Relaxed crystal structures

Sm2SnS5 (Pbam), relaxed in r2SCAN:
{"group": "Pbam", "cell": {"a": 7.836, "b": 11.419, "c": 3.869}, "sites": [["Sm", "4g", 0.0357, 0.3272, 0], ["Sn", "2b", 0, 0, 0.5], ["S", "2d", 0, 0.5, 0.5], ["S", "4g", 0.1712, 0.0912, 0], ["S", "4h", 0.1707, 0.8058, 0.5]]}

Tl2SnS3 (C2/m), relaxed in r2SCAN:
{"group": "C2/m", "cell": {"a": 23.486, "b": 3.872, "c": 7.457, "beta": 90.99}, "sites": [["Tl", "4i", 0.0093, 0.5, 0.2507], ["Tl", "4i", 0.1592, 0.5, 0.7588], ["Sn", "4i", 0.1488, 0, 0.2576], ["S", "4i", 0.0876, 0, 0.0013], ["S", "4i", 0.0883, 0, 0.5088], ["S", "4i", 0.214, 0.5, 0.2596]]}

Tl2SnS3 (Pnma), relaxed in r2SCAN:
{"group": "Pnma", "cell": {"a": 11.816, "b": 3.823, "c": 14.439}, "sites": [["Tl", "4c", 0.3775, 0.75, 0.0904], ["Tl", "4c", 0.2142, 0.75, 0.3419], ["Sn", "4c", 0.0513, 0.25, 0.1096], ["S", "4c", -0.0307, 0.75, 0.206], ["S", "4c", 0.2394, 0.25, 0.1877], ["S", "4c", 0.1251, 0.75, -0.0033]]}

Bi2SnS5 (Pbam), relaxed in r2SCAN:
{"group": "Pbam", "cell": {"a": 8.651, "b": 11.199, "c": 3.935}, "sites": [["Bi", "4g", -0.0346, 0.3216, 0], ["Sn", "2b", 0, 0, 0.5], ["S", "2d", 0, 0.5, 0.5], ["S", "4g", 0.1541, 0.098, 0], ["S", "4h", 0.1718, 0.8164, 0.5]]}

Sm2SnS5 (Pbam), no spin, relaxed in r2SCAN:
{"group": "Pbam", "cell": {"a": 7.831, "b": 11.416, "c": 3.872}, "sites": [["Sm", "4g", 0.0362, 0.3272, 0], ["Sn", "2b", 0, 0, 0.5], ["S", "2d", 0, 0.5, 0.5], ["S", "4g", 0.1717, 0.0908, 0], ["S", "4h", 0.1702, 0.8055, 0.5]]}
